Relaxed point defects in ZrO2 (Pca21)

Each is one defect in a periodic cell, named by the atoms that it adds and removes. Nearby atoms may have rearranged, and its site needn't be the most stable one. Unless it was free, the lattice is the bulk crystal's, which may come from another functional.

One interstitial Zn atom (O64ZnZr32), loosely relaxed in r2SCAN:
97
Lattice="10.5737 0 0 5.2868 -10.1458 0 5.2868 0 -10.1966" pbc="T T T"
Zr 13.303 -6.349 -10.125
O 19.914 -9.865 -8.959
O 9.339 -4.844 -8.958
O 6.677 -0.134 -8.973
O 14.616 -9.965 -8.947
O 17.3 -5.288 -8.918
O 12.049 -5.106 -8.918
O 14.658 -4.894 -8.908
O 11.951 -0.226 -8.944
O 11.435 -7.57 -8.846
O 16.562 -7.955 -8.403
O 5.993 -2.885 -8.377
O 11.269 -2.87 -8.355
O 8.605 -2.177 -8.368
O 13.943 -2.139 -8.4
O 8.745 -7.308 -8.276
O 13.937 -7.283 -8.328
Zr 18.164 -9.006 -7.652
Zr 10.46 -5.997 -7.684
Zr 7.734 -3.871 -7.655
Zr 10.369 -1.187 -7.671
Zr 12.992 -8.984 -7.58
Zn 10.292 -8.606 -7.623
Zr 15.691 -6.251 -7.649
Zr 13.115 -3.821 -7.645
Zr 5.153 -1.162 -7.621
O 9.048 -10.036 -6.365
O 14.438 -9.961 -6.378
O 6.527 -5.293 -6.384
O 11.837 -5.241 -6.366
O 14.457 -4.888 -6.374
O 9.191 -4.833 -6.397
O 11.743 -0.196 -6.393
O 6.624 -0.447 -6.268
O 7.204 -7.978 -5.831
O 12.576 -7.997 -5.764
O 15.172 -7.252 -5.818
O 9.914 -7.197 -5.831
O 7.265 -2.984 -5.778
O 12.51 -2.897 -5.823
O 4.577 -2.244 -5.843
O 9.888 -2.195 -5.808
Zr 10.804 -9.023 -5.126
Zr 15.985 -8.973 -5.103
Zr 8.133 -6.281 -5.145
Zr 13.4 -6.258 -5.097
Zr 5.476 -3.915 -5.101
Zr 10.747 -3.891 -5.078
Zr 8.127 -1.238 -5.08
Zr 13.371 -1.231 -5.086
O 11.989 -0.219 -3.866
O 9.38 -10.005 -3.849
O 14.64 -9.992 -3.827
O 6.728 -5.311 -3.82
O 12.005 -5.275 -3.816
O 9.359 -4.901 -3.822
O 14.649 -4.899 -3.824
O 6.735 -0.201 -3.789
O 8.668 -7.301 -3.351
O 5.983 -8.004 -3.281
O 11.3 -7.956 -3.259
O 13.938 -7.277 -3.303
O 6.001 -2.917 -3.266
O 11.3 -2.906 -3.273
O 3.363 -2.214 -3.263
O 8.654 -2.241 -3.242
Zr 7.808 -8.998 -2.655
Zr 13.052 -8.954 -2.558
Zr 5.137 -6.273 -2.58
Zr 5.15 -1.2 -2.567
Zr 10.406 -1.223 -2.579
Zr 10.391 -6.282 -2.544
Zr 7.775 -3.947 -2.545
Zr 13.065 -3.913 -2.543
O 9.154 -9.967 -1.307
O 14.46 -9.982 -1.308
O 6.474 -5.277 -1.251
O 11.791 -5.29 -1.267
O 3.857 -4.909 -1.276
O 1.26 -0.242 -1.341
O 6.514 -0.192 -1.274
O 9.113 -4.927 -1.247
O 7.247 -7.974 -0.908
O 4.513 -7.306 -0.824
O 12.5 -7.971 -0.705
O 9.834 -7.281 -0.715
O 1.942 -2.911 -0.712
O 7.221 -2.864 -0.741
O 4.576 -2.173 -0.725
O 9.875 -2.201 -0.726
Zr 5.51 -8.959 -0.213
Zr 10.697 -8.989 -0.037
Zr 13.38 -6.277 -0.016
Zr 10.727 -3.913 -0.009
Zr 5.471 -3.845 -0.031
Zr 2.795 -1.181 -0.022
Zr 8.105 -1.177 -0.031

One interstitial Zn atom (O64ZnZr32, charge -2), loosely relaxed in r2SCAN:
97
Lattice="10.5737 0 0 5.2868 -10.1458 0 5.2868 0 -10.1966" pbc="T T T"
Zr 16.063 -8.913 -10.162
Zn 13.412 -8.663 -10.167
Zr 18.662 -6.247 -10.192
Zr 10.697 -3.853 -10.189
Zr 10.784 -9.018 -10.129
Zr 13.403 -6.182 -10.141
Zr 8.038 -1.173 -10.136
O 14.687 -10.085 -8.883
O 19.887 -9.958 -8.911
O 11.935 -5.268 -8.9
O 17.256 -5.292 -8.914
O 9.324 -4.884 -8.906
O 14.613 -4.829 -8.897
O 12 -0.182 -8.918
O 6.561 -0.445 -8.791
O 11.277 -2.904 -8.361
O 11.202 -8.007 -8.288
O 16.511 -7.971 -8.315
O 8.591 -7.242 -8.335
O 5.942 -2.981 -8.307
O 8.627 -2.261 -8.343
O 13.88 -2.192 -8.335
O 13.827 -7.04 -8.029
Zr 13.006 -8.958 -7.656
Zr 18.344 -8.971 -7.651
Zr 10.393 -6.253 -7.648
Zr 15.662 -6.235 -7.611
Zr 7.73 -3.917 -7.634
Zr 13.042 -3.931 -7.639
Zr 5.074 -1.231 -7.618
Zr 10.412 -1.236 -7.63
O 9.136 -9.973 -6.362
O 14.413 -9.978 -6.38
O 11.789 -5.27 -6.35
O 9.148 -4.89 -6.36
O 11.798 -0.22 -6.404
O 6.503 -5.285 -6.323
O 14.452 -4.832 -6.303
O 6.484 -0.177 -6.325
O 7.233 -7.995 -5.826
O 9.868 -7.265 -5.842
O 15.173 -7.245 -5.774
O 7.217 -2.9 -5.789
O 12.489 -2.896 -5.824
O 4.583 -2.209 -5.762
O 9.857 -2.196 -5.784
O 12.505 -7.969 -5.735
Zr 15.981 -9 -5.188
Zr 10.733 -8.947 -5.081
Zr 8.096 -6.272 -5.108
Zr 13.416 -6.274 -5.076
Zr 10.732 -3.906 -5.079
Zr 8.06 -1.18 -5.096
Zr 13.384 -1.224 -5.118
Zr 5.448 -3.919 -5.039
O 11.946 -0.244 -3.893
O 9.338 -9.991 -3.832
O 14.621 -9.961 -3.837
O 6.753 -5.281 -3.769
O 12.025 -5.257 -3.821
O 9.349 -4.884 -3.814
O 14.697 -4.933 -3.757
O 6.694 -0.195 -3.8
O 16.525 -7.985 -3.463
O 8.713 -7.329 -3.398
O 11.268 -2.903 -3.256
O 3.337 -2.204 -3.278
O 8.612 -2.18 -3.256
O 11.294 -7.966 -3.243
O 13.946 -7.264 -3.203
O 5.984 -2.861 -3.246
Zr 7.69 -8.961 -2.749
Zr 10.39 -1.191 -2.557
Zr 13.058 -8.969 -2.544
Zr 10.42 -6.253 -2.539
Zr 7.761 -3.877 -2.522
Zr 13.078 -3.912 -2.534
Zr 5.107 -1.172 -2.525
Zr 5.228 -6.368 -2.434
O 14.43 -9.971 -1.281
O 9.121 -9.812 -1.279
O 7.036 -7.606 -1.267
O 11.841 -5.244 -1.285
O 9.18 -4.809 -1.274
O 1.203 -0.192 -1.344
O 6.496 -0.183 -1.264
O 6.477 -5.131 -1.242
O 3.872 -4.886 -1.239
O 12.536 -7.957 -0.707
O 10.003 -7.083 -0.723
O 1.904 -2.882 -0.727
O 7.198 -2.839 -0.701
O 9.867 -2.168 -0.689
O 4.54 -2.146 -0.727
O 4.573 -7.273 -0.63
Zr 10.745 -3.887 -0.008
Zr 8.08 -1.162 0.001

One interstitial Zn atom (O64ZnZr32, charge -1, atomic moments summing to 0.8 μB), loosely relaxed in r2SCAN:
97
Lattice="10.5737 0 0 5.2868 -10.1458 0 5.2868 0 -10.1966" pbc="T T T"
Zr 16.174 -8.994 -10.192
Zr 18.671 -6.25 -10.189
Zr 13.333 -6.103 -10.156
Zr 10.692 -3.844 -10.187
Zr 8.058 -1.176 -10.158
Zr 10.799 -8.995 -10.135
O 14.726 -10.039 -8.914
O 19.922 -9.96 -8.922
O 11.921 -5.257 -8.876
O 17.259 -5.292 -8.915
O 9.322 -4.88 -8.907
O 14.607 -4.827 -8.904
O 12.04 -0.194 -8.936
O 6.593 -0.421 -8.813
O 16.564 -7.983 -8.361
O 11.286 -2.891 -8.369
O 8.637 -2.241 -8.366
O 11.205 -8.001 -8.3
O 8.606 -7.244 -8.344
O 5.959 -2.971 -8.326
O 13.899 -2.192 -8.339
O 13.876 -7.126 -8.173
Zr 12.997 -8.979 -7.669
Zr 18.372 -8.975 -7.652
Zr 10.389 -6.254 -7.638
Zr 15.667 -6.267 -7.648
Zr 7.737 -3.914 -7.637
Zr 13.048 -3.915 -7.629
Zr 5.095 -1.232 -7.625
Zr 10.418 -1.23 -7.634
O 9.151 -9.987 -6.369
O 14.413 -9.995 -6.398
O 9.147 -4.895 -6.357
O 11.809 -0.225 -6.417
O 6.501 -5.296 -6.339
O 11.79 -5.277 -6.342
O 14.446 -4.869 -6.325
O 6.486 -0.191 -6.334
O 7.237 -8.002 -5.838
O 12.503 -7.966 -5.765
O 9.864 -7.277 -5.843
O 15.156 -7.275 -5.828
O 7.22 -2.908 -5.802
O 12.494 -2.908 -5.817
O 4.582 -2.229 -5.778
O 9.864 -2.21 -5.801
Zr 15.984 -9.007 -5.208
Zr 10.74 -8.955 -5.091
Zr 8.09 -6.278 -5.116
Zr 13.414 -6.281 -5.076
Zr 5.448 -3.94 -5.059
Zr 10.733 -3.918 -5.072
Zr 8.072 -1.196 -5.109
Zr 13.392 -1.233 -5.127
O 14.633 -9.974 -3.851
O 11.951 -0.256 -3.898
O 9.338 -10.001 -3.847
O 6.758 -5.288 -3.775
O 12.017 -5.284 -3.805
O 9.362 -4.914 -3.807
O 14.695 -4.939 -3.769
O 6.704 -0.205 -3.813
O 16.533 -7.985 -3.489
O 8.715 -7.336 -3.395
O 6.002 -2.873 -3.264
O 11.279 -2.916 -3.251
O 3.349 -2.216 -3.275
O 8.636 -2.191 -3.266
O 11.298 -7.984 -3.237
O 13.958 -7.281 -3.224
Zr 7.687 -8.966 -2.77
Zr 13.088 -8.989 -2.574
Zr 5.115 -1.188 -2.562
Zr 10.412 -1.195 -2.566
Zr 10.401 -6.289 -2.528
Zr 7.769 -3.878 -2.534
Zr 13.073 -3.926 -2.54
Zr 5.227 -6.376 -2.445
O 14.461 -9.97 -1.291
O 9.162 -9.834 -1.296
O 7.006 -7.6 -1.288
O 11.808 -5.291 -1.263
O 9.184 -4.859 -1.282
O 1.242 -0.169 -1.335
O 6.543 -0.221 -1.284
O 6.46 -5.123 -1.247
O 3.86 -4.896 -1.243
O 12.535 -7.971 -0.726
O 9.858 -7.262 -0.676
O 1.926 -2.895 -0.722
O 7.223 -2.858 -0.702
O 9.891 -2.184 -0.71
O 4.558 -2.143 -0.739
O 4.564 -7.281 -0.642
Zn 8.163 -8.614 -0.018
Zr 10.751 -3.898 -0.005
Zr 8.129 -1.19 -0.01

One interstitial Zn atom (O128ZnZr64, charge +2), relaxed in r2SCAN:
193
Lattice="0 10.1458 10.1966 0 10.1458 -10.1966 -10.5737 10.1458 0" pbc="T T T"
O -1.199 10.328 -8.902
O -3.859 15.05 -8.915
O -6.494 15.427 -8.915
O -1.937 13.033 -8.378
O -7.201 18.114 -8.37
Zr -0.161 8.957 -7.637
Zr -2.803 11.342 -7.636
Zr -5.442 14.043 -7.648
Zr -8.08 16.397 -7.643
O -1.438 10.333 -6.354
O -4.063 15.042 -6.366
O -6.709 15.41 -6.364
O -9.388 20.123 -6.334
O -0.712 7.949 -5.838
O -3.354 12.337 -5.806
O -5.987 13.037 -5.812
O -0.721 13.036 -5.826
O -8.64 17.418 -5.83
O -3.348 17.418 -5.819
O -5.989 18.095 -5.829
O -8.677 22.503 -5.747
Zr -2.488 8.951 -5.105
Zr -5.12 11.335 -5.102
Zr -7.759 14.037 -5.097
Zr -2.483 14.045 -5.102
Zr -10.41 16.4 -5.105
Zr -5.121 16.402 -5.097
Zr -7.766 19.091 -5.072
Zr -10.456 21.496 -5.061
O -1.206 5.265 -3.816
O -3.865 9.957 -3.83
O -6.516 10.339 -3.816
O -1.224 10.323 -3.815
O -9.144 15.035 -3.817
O -3.869 15.018 -3.81
O -6.498 15.401 -3.818
O -1.225 15.408 -3.814
O -9.143 20.117 -3.809
O -3.852 20.112 -3.812
O -6.49 20.485 -3.812
O -9.148 25.175 -3.818
O -1.918 7.96 -3.272
O -7.203 13.028 -3.258
O -1.912 13.019 -3.294
O -9.843 17.43 -3.293
O -4.568 17.412 -3.269
O -7.2 18.112 -3.273
O -1.925 18.107 -3.26
O -7.206 23.184 -3.289
O -4.566 12.323 -3.24
O -9.876 22.473 -3.235
Zr -8.125 11.315 -2.653
Zr -0.162 3.894 -2.553
Zr -2.792 6.267 -2.553
Zr -5.447 8.953 -2.559
Zr -0.133 8.979 -2.554
Zr -2.759 11.313 -2.599
Zr -5.432 14.027 -2.555
Zr -8.095 16.434 -2.581
Zr -2.804 16.404 -2.561
Zr -0.151 14.04 -2.54
Zr -5.425 19.125 -2.542
Zr -8.075 21.487 -2.547
O -1.414 5.274 -1.27
O -3.99 9.923 -1.288
O -6.734 10.372 -1.253
O -1.389 10.354 -1.271
O -4.056 15.02 -1.261
O -9.357 15.087 -1.275
O -1.41 15.432 -1.267
O -6.671 15.456 -1.294
O -9.331 20.108 -1.265
O -4.054 20.115 -1.264
O -6.694 20.493 -1.268
O -9.34 25.188 -1.272
O -3.265 12.362 -0.765
O -8.72 12.491 -0.796
O -0.717 2.894 -0.729
O -3.33 7.261 -0.716
O -5.982 7.977 -0.722
O -0.678 7.974 -0.734
O -0.678 13.066 -0.702
O -8.612 17.406 -0.715
O -3.33 17.41 -0.725
O -5.971 18.125 -0.709
O -0.688 18.124 -0.707
O -8.616 22.491 -0.719
O -3.35 22.499 -0.73
O -5.985 23.191 -0.724
O -8.637 27.55 -0.749
O -6.003 13 -0.633
Zr -2.484 3.904 -0.003
Zr -5.106 6.26 -0.003
Zr -7.769 8.865 0.022
Zr -2.421 8.942 -0.004
Zr -10.464 11.346 0.021
Zr -4.815 11.318 -0.003
Zr -2.439 14.086 0.01
Zr -7.797 14.293 -0.028
Zr -10.426 16.435 0.013
Zr -5.083 16.438 -0.004
Zr -7.755 19.122 -0.001
Zr -2.475 19.115 0.006
Zr -10.387 21.492 -0.001
Zr -5.114 21.49 0.001
Zr -7.756 24.193 -0.002
Zr -10.408 26.552 -0.008
Zn -7.35 11.686 0.18
O -1.214 5.266 1.283
O -9.064 10.04 1.289
O -3.774 9.981 1.289
O -1.176 10.343 1.292
O -6.415 10.367 1.272
O -3.849 15.049 1.283
O -9.148 15.081 1.291
O -6.508 15.423 1.271
O -1.203 15.426 1.283
O -9.123 20.122 1.281
O -3.843 20.12 1.284
O -6.488 20.493 1.282
O -9.14 25.199 1.28
O -4.558 7.294 1.818
O -1.901 7.949 1.814
O -4.504 12.364 1.81
O -7.275 12.992 1.763
O -1.909 13.044 1.82
O -9.851 17.432 1.83
O -4.562 17.421 1.823
O -7.213 18.12 1.84
O -1.923 18.106 1.834
O -9.843 22.493 1.836
O -4.572 22.492 1.834
O -7.213 23.195 1.831
O -9.822 27.603 1.789
O -9.885 12.348 1.855
Zr -2.797 6.268 2.55
Zr -5.437 14.035 2.527
Zr -0.144 14.038 2.546
Zr -5.436 19.125 2.542
Zr -8.073 21.488 2.547
Zr -0.172 3.9 2.557
Zr -5.424 8.962 2.569
Zr -0.139 8.976 2.554
Zr -2.743 11.356 2.592
Zr -8.088 16.449 2.582
Zr -2.796 16.41 2.554
Zr -8.145 11.35 2.745
O -1.426 5.27 3.833
O -4.066 9.976 3.832
O -1.411 10.327 3.848
O -9.351 15.036 3.835
O -4.076 15.016 3.82
O -6.696 15.403 3.815
O -1.42 15.407 3.832
O -9.337 20.109 3.826
O -4.069 20.107 3.83
O -6.696 20.486 3.832
O -9.346 25.184 3.829
O -6.724 10.306 3.852
O -6.038 12.983 4.293
O -0.701 7.959 4.382
O -3.348 12.344 4.391
O -0.714 13.02 4.355
O -8.635 17.407 4.395
O -3.351 17.398 4.376
O -5.994 18.098 4.369
O -8.627 22.476 4.397
Zr -2.472 8.957 5.115
Zr -5.117 11.335 5.107
Zr -2.475 14.045 5.102
Zr -7.751 14.075 5.106
Zr -10.423 16.407 5.107
Zr -5.116 16.404 5.087
Zr -7.75 19.109 5.082
Zr -10.416 21.474 5.082
O -1.209 10.341 6.394
O -3.854 15.047 6.375
O -6.501 15.41 6.366
O -9.158 20.085 6.359
O -4.567 12.352 6.912
O -1.92 13.041 6.923
O -9.863 17.408 6.937
O -4.573 17.424 6.922
O -7.211 18.111 6.928
O -9.859 22.488 6.898
Zr -2.796 11.341 7.648
Zr -8.087 16.397 7.627
Zr -0.155 8.967 7.661
Zr -5.437 14.042 7.653
O -1.427 10.348 8.946
O -4.059 15.042 8.926
O -6.7 15.426 8.922
O -9.353 20.167 8.935

One interstitial Zn atom (O128ZnZr64, charge +1, atomic moments summing to 0.8 μB), relaxed in r2SCAN:
193
Lattice="0 10.1458 10.1966 0 10.1458 -10.1966 -10.5737 10.1458 0" pbc="T T T"
O -1.219 10.413 -8.91
O -3.869 15.023 -8.918
O -6.515 15.433 -8.92
O -9.175 20.183 -8.918
O -7.242 18.127 -8.354
O -1.902 13.008 -8.285
Zr -3.056 11.314 -7.654
Zr -0.152 8.918 -7.623
Zr -5.476 14.08 -7.65
Zr -8.093 16.412 -7.643
Zn -0.458 11.705 -7.501
O -1.507 10.33 -6.37
O -4.066 15.045 -6.375
O -6.707 15.411 -6.374
O -9.279 19.947 -6.288
O -0.67 13.046 -5.876
O -0.717 7.952 -5.82
O -3.408 12.354 -5.839
O -6.013 13.035 -5.845
O -8.618 17.354 -5.788
O -3.359 17.42 -5.828
O -5.988 18.096 -5.832
O -8.594 22.467 -5.799
Zr -2.502 8.952 -5.075
Zr -5.171 11.355 -5.07
Zr -7.777 14.039 -5.111
Zr -2.464 14.03 -5.133
Zr -10.407 16.398 -5.099
Zr -5.122 16.399 -5.097
Zr -7.738 19.083 -5.09
Zr -10.334 21.426 -5.021
O -1.222 5.264 -3.826
O -3.865 9.973 -3.821
O -6.512 10.322 -3.815
O -1.21 10.314 -3.81
O -9.154 15.021 -3.817
O -3.852 15.019 -3.832
O -6.506 15.404 -3.818
O -1.221 15.405 -3.836
O -9.119 20.107 -3.772
O -3.857 20.11 -3.823
O -6.491 20.472 -3.815
O -9.141 25.192 -3.817
O -1.938 7.953 -3.272
O -4.587 12.341 -3.261
O -7.207 13.014 -3.312
O -1.915 13.01 -3.331
O -9.872 17.407 -3.266
O -4.573 17.403 -3.279
O -7.21 18.088 -3.254
O -1.934 18.096 -3.284
O -9.828 22.51 -3.261
O -7.205 23.183 -3.279
Zr -0.17 3.895 -2.564
Zr -2.807 6.256 -2.555
Zr -8.083 11.326 -2.589
Zr -2.805 11.339 -2.556
Zr -0.164 14.049 -2.562
Zr -8.096 16.393 -2.555
Zr -2.809 16.397 -2.566
Zr -5.441 19.097 -2.555
Zr -5.453 8.959 -2.541
Zr -0.159 8.963 -2.54
Zr -5.456 14.041 -2.546
Zr -8.075 21.497 -2.536
O -1.434 5.262 -1.277
O -4.076 9.968 -1.27
O -6.719 10.341 -1.27
O -1.437 10.348 -1.269
O -9.373 15.035 -1.262
O -4.079 15.049 -1.277
O -6.736 15.401 -1.258
O -1.428 15.415 -1.283
O -9.364 20.124 -1.258
O -4.063 20.109 -1.284
O -6.709 20.481 -1.276
O -9.357 25.181 -1.274
O -0.75 2.877 -0.761
O -8.64 12.348 -0.807
O -3.361 7.271 -0.726
O -6.007 7.963 -0.718
O -0.725 7.981 -0.722
O -3.363 12.355 -0.741
O -6.014 13.04 -0.72
O -0.718 13.039 -0.745
O -8.654 17.438 -0.745
O -3.356 17.425 -0.732
O -6.002 18.113 -0.713
O -0.711 18.114 -0.724
O -8.636 22.487 -0.709
O -3.362 22.478 -0.703
O -6.012 23.176 -0.74
O -8.636 27.559 -0.712
Zr -10.379 11.337 -0.132
Zr -5.161 21.467 -0.052
Zr -2.492 3.886 -0.013
Zr -5.126 6.262 -0.015
Zr -7.773 8.976 0.01
Zr -2.5 8.983 -0.004
Zr -5.136 11.341 -0.006
Zr -7.789 14.02 0.022
Zr -2.488 14.045 -0.008
Zr -5.138 16.407 -0.004
Zr -10.401 16.451 -0.038
Zr -7.788 19.135 -0.016
Zr -2.479 19.098 -0.014
Zr -10.426 21.492 -0.002
Zr -7.778 24.193 0
Zr -10.41 26.551 -0.017
O -1.255 5.323 1.241
O -3.874 9.972 1.276
O -6.509 10.339 1.279
O -1.232 10.352 1.274
O -3.861 15.043 1.272
O -9.128 15.141 1.273
O -6.502 15.413 1.286
O -1.223 15.429 1.269
O -9.164 20.116 1.279
O -3.927 20.075 1.258
O -6.532 20.507 1.271
O -9.157 25.195 1.275
O -9.771 12.609 1.593
O -4.598 7.27 1.814
O -1.959 7.989 1.838
O -4.576 12.349 1.814
O -7.208 13.026 1.833
O -1.94 13.044 1.812
O -9.891 17.423 1.839
O -4.592 17.409 1.828
O -7.245 18.129 1.808
O -1.937 18.129 1.817
O -9.877 22.495 1.822
O -4.632 22.504 1.784
O -7.241 23.207 1.832
O -9.858 27.567 1.817
Zr -0.134 4.169 2.516
Zr -2.846 6.3 2.536
Zr -5.452 8.983 2.544
Zr -0.172 8.985 2.544
Zr -2.81 11.345 2.54
Zr -5.444 14.041 2.546
Zr -0.171 14.05 2.537
Zr -2.813 16.413 2.537
Zr -5.493 19.097 2.535
Zr -8.108 21.493 2.543
Zr -8.092 11.337 2.595
Zr -8.064 16.449 2.564
O -1.414 5.318 3.811
O -4.067 9.968 3.824
O -6.684 10.347 3.828
O -1.435 10.353 3.824
O -4.066 15.049 3.822
O -9.342 15.08 3.839
O -6.711 15.413 3.833
O -1.43 15.421 3.818
O -9.372 20.123 3.82
O -4.141 20.124 3.83
O -6.742 20.486 3.83
O -9.36 25.17 3.821
O -0.706 7.988 4.393
O -3.357 12.347 4.368
O -5.98 13.047 4.383
O -0.717 13.043 4.365
O -8.648 17.435 4.38
O -3.367 17.43 4.361
O -6.023 18.091 4.35
O -8.651 22.487 4.381
Zr -2.489 8.98 5.084
Zr -5.123 11.336 5.097
Zr -7.754 14.045 5.108
Zr -2.485 14.045 5.083
Zr -5.129 16.409 5.089
Zr -10.411 16.45 5.127
Zr -7.781 19.123 5.093
Zr -10.428 21.488 5.087
O -1.231 10.34 6.372
O -3.865 15.039 6.372
O -6.501 15.414 6.378
O -9.165 20.102 6.362
O -4.575 12.336 6.936
O -1.943 13.035 6.907
O -9.867 17.409 6.943
O -4.58 17.418 6.917
O -7.225 18.104 6.922
O -9.88 22.472 6.928
Zr -0.178 8.964 7.623
Zr -2.806 11.34 7.636
Zr -5.445 14.042 7.638
Zr -8.081 16.41 7.653
O -1.415 10.334 8.917
O -4.06 15.024 8.928
O -6.704 15.412 8.926
O -9.342 20.086 8.899

One interstitial Li atom (LiO64Zr32, charge -1), loosely relaxed in r2SCAN:
97
Lattice="10.5737 0 0 5.2868 -10.1458 0 5.2868 0 -10.1966" pbc="T T T"
Zr 8.042 -1.239 -10.143
Zr 13.454 -1.165 -10.147
O 19.857 -9.792 -8.983
O 6.808 -0.025 -8.961
O 14.691 -9.962 -8.894
O 12.018 -5.261 -8.927
O 17.266 -5.267 -8.941
O 9.356 -4.868 -8.935
O 14.668 -4.839 -8.948
O 11.999 -0.228 -8.908
O 6.256 -2.73 -8.751
O 16.571 -7.95 -8.373
O 11.293 -7.908 -8.364
O 13.952 -7.226 -8.4
O 11.342 -2.895 -8.36
O 8.712 -2.209 -8.363
O 8.631 -7.219 -8.307
O 14.055 -2.191 -8.303
Zr 18.291 -8.969 -7.658
Zr 13.141 -8.923 -7.663
Zr 10.417 -6.201 -7.661
Zr 15.719 -6.199 -7.663
Zr 7.724 -3.915 -7.672
Zr 13.099 -3.895 -7.65
Zr 10.434 -1.205 -7.653
Li 10.412 -9.311 -7.629
Zr 5.292 -1.743 -7.266
O 9.175 -9.985 -6.377
O 14.455 -9.948 -6.375
O 6.618 -5.374 -6.361
O 11.805 -5.253 -6.382
O 9.177 -4.854 -6.372
O 11.785 -0.179 -6.362
O 6.474 -0.109 -6.404
O 14.41 -4.959 -6.348
O 7.126 -2.718 -5.997
O 7.254 -7.999 -5.777
O 12.533 -7.972 -5.795
O 9.908 -7.283 -5.837
O 15.17 -7.273 -5.837
O 12.532 -2.869 -5.824
O 9.86 -2.18 -5.816
O 4.545 -2.145 -5.417
Zr 5.463 -3.955 -5.157
Zr 16.033 -8.94 -5.093
Zr 8.135 -6.272 -5.111
Zr 13.374 -6.29 -5.083
Zr 10.749 -3.882 -5.122
Zr 8.095 -1.13 -5.131
Zr 13.353 -1.145 -5.065
Zr 10.739 -8.969 -5.017
O 14.633 -9.951 -3.832
O 9.336 -9.933 -3.773
O 6.739 -5.266 -3.826
O 11.984 -5.282 -3.842
O 9.364 -4.889 -3.837
O 14.639 -4.901 -3.823
O 6.703 -0.207 -3.815
O 11.978 -0.177 -3.806
O 5.999 -7.954 -3.254
O 8.668 -7.281 -3.278
O 11.275 -2.9 -3.306
O 8.633 -2.201 -3.347
O 11.31 -7.962 -3.242
O 13.94 -7.278 -3.25
O 6.009 -2.911 -3.231
O 3.292 -2.138 -3.172
Zr 10.411 -6.25 -2.565
Zr 7.768 -3.865 -2.552
Zr 13.084 -3.908 -2.594
Zr 10.408 -1.202 -2.588
Zr 7.778 -8.972 -2.528
Zr 13.063 -8.984 -2.534
Zr 5.138 -6.243 -2.548
Zr 5.104 -1.228 -2.537
O 14.455 -9.987 -1.299
O 11.826 -5.295 -1.298
O 6.519 -5.247 -1.27
O 3.877 -4.892 -1.275
O 9.163 -4.903 -1.303
O 1.206 -0.212 -1.286
O 6.512 -0.195 -1.267
O 9.123 -9.975 -1.224
O 1.965 -2.898 -0.85
O 7.226 -7.924 -0.752
O 9.845 -2.219 -0.806
O 12.537 -7.98 -0.699
O 4.593 -7.257 -0.716
O 9.881 -7.274 -0.735
O 7.258 -2.873 -0.686
O 4.597 -2.185 -0.691
Zr 5.473 -8.985 -0.055
Zr 10.786 -3.885 -0.094
Zr 10.734 -8.983 -0.01
Zr 13.404 -6.276 -0.001
Zr 8.11 -6.24 -0.022
Zr 5.475 -3.873 -0.004
